Relaxed structures from a DFT study of SiHF adsorbed on Ru/Si-terminated CsCl-type RuSi(110)

They can include metastable forms and reference structures, such as a clean host or a free molecule. Learned potentials proposed many of the starting structures, and made any amorphous part.

A slab (FHRu32Si33), relaxed in rev-vdW-DF2 with the first 32 atoms held:
67
Lattice="10.1525 0 0 -3.3842 9.5719 0 0 0 22.5" pbc="T T F"
Ru 0.846 1.196 6
Si 3.384 1.196 6
Ru 5.922 1.196 6
Si 8.46 1.196 6
Si 0 3.59 6
Ru 2.538 3.59 6
Si 5.076 3.59 6
Ru 7.614 3.59 6
Ru -0.846 5.982 6
Si 1.692 5.982 6
Ru 4.23 5.982 6
Si 6.768 5.982 6
Si -1.692 8.375 6
Ru 0.846 8.375 6
Si 3.384 8.375 6
Ru 5.922 8.375 6
Si 0 0 8.072
Ru 2.538 0 8.072
Si 5.076 0 8.072
Ru 7.614 0 8.072
Ru -0.846 2.393 8.072
Si 1.692 2.393 8.072
Ru 4.23 2.393 8.072
Si 6.768 2.393 8.072
Si -1.692 4.786 8.072
Ru 0.846 4.786 8.072
Si 3.384 4.786 8.072
Ru 5.922 4.786 8.072
Ru -2.538 7.179 8.072
Si 0 7.179 8.072
Ru 2.538 7.179 8.072
Si 5.076 7.179 8.072
Ru 0.844 1.198 10.088
Ru 5.926 1.195 10.088
Si -0.021 3.56 10.15
Ru 2.522 3.597 10.11
Ru 7.617 3.587 10.088
Ru -0.835 5.972 10.11
Ru 4.218 5.995 10.11
Ru 0.86 8.369 10.111
Si 3.406 8.406 10.15
Ru 5.92 8.377 10.088
Si 3.384 1.196 10.185
Si 8.461 1.196 10.191
Si 5.088 3.582 10.177
Si 1.689 5.985 10.222
Si 6.769 5.983 10.185
Si -1.702 8.383 10.179
Ru 2.523 0.018 12.126
Ru -0.835 2.408 12.124
Ru 4.248 2.377 12.125
Ru 5.944 4.776 12.125
Ru 7.593 7.188 12.126
Ru 4.221 9.558 12.125
Si 3.443 4.745 12.183
Ru 0.858 4.803 12.205
Si -0.053 7.217 12.203
Ru 2.527 7.163 12.203
Si 10.146 0.005 12.267
Si 1.709 2.423 12.316
Si 6.777 2.388 12.274
Si -1.672 4.808 12.312
Si 5.054 7.153 12.316
Si 1.679 9.546 12.311
Si 1.749 5.946 14.163
H 2.678 5.284 15.138
F 0.709 6.69 15.167

A slab (FHRu32Si33), relaxed in rev-vdW-DF2 with the first 32 atoms held:
67
Lattice="10.1525 0 0 -3.3842 9.5719 0 0 0 22.5" pbc="T T F"
Ru 0.846 1.196 6
Si 3.384 1.196 6
Ru 5.922 1.196 6
Si 8.46 1.196 6
Si 0 3.59 6
Ru 2.538 3.59 6
Si 5.076 3.59 6
Ru 7.614 3.59 6
Ru -0.846 5.982 6
Si 1.692 5.982 6
Ru 4.23 5.982 6
Si 6.768 5.982 6
Si -1.692 8.375 6
Ru 0.846 8.375 6
Si 3.384 8.375 6
Ru 5.922 8.375 6
Si 0 0 8.072
Ru 2.538 0 8.072
Si 5.076 0 8.072
Ru 7.614 0 8.072
Ru -0.846 2.393 8.072
Si 1.692 2.393 8.072
Ru 4.23 2.393 8.072
Si 6.768 2.393 8.072
Si -1.692 4.786 8.072
Ru 0.846 4.786 8.072
Si 3.384 4.786 8.072
Ru 5.922 4.786 8.072
Ru -2.538 7.179 8.072
Si 0 7.179 8.072
Ru 2.538 7.179 8.072
Si 5.076 7.179 8.072
Ru 0.849 1.194 10.082
Ru 5.927 1.2 10.084
Ru 2.544 3.589 10.084
Ru 4.274 5.95 10.139
Ru -0.875 5.997 10.141
Si -1.67 8.414 10.144
Ru 0.849 8.37 10.082
Ru 5.935 8.365 10.112
Si 3.384 1.19 10.169
Si 8.464 1.195 10.178
Si 0.019 3.579 10.177
Si 5.048 3.553 10.16
Ru 7.559 3.631 10.164
Si 1.696 5.984 10.177
Si 6.77 6.001 10.187
Si 3.376 8.384 10.18
Ru 7.602 0.03 12.124
Ru -0.825 2.356 12.118
Ru 4.219 2.362 12.117
Ru 0.894 4.779 12.121
Ru 2.518 7.182 12.121
Ru -0.841 9.557 12.114
Si -1.557 4.709 12.21
Ru 7.567 7.187 12.204
Si 5.005 7.255 12.205
Si 1.686 2.382 12.278
Si 6.766 2.387 12.262
Si 3.376 4.784 12.277
Ru 5.87 4.781 12.314
Si -0.002 7.172 12.281
Si 1.696 9.56 12.285
Si 6.765 9.559 12.32
H 5.686 4.68 13.99
Si 7.079 5.888 13.985
F 7.298 5.662 15.554
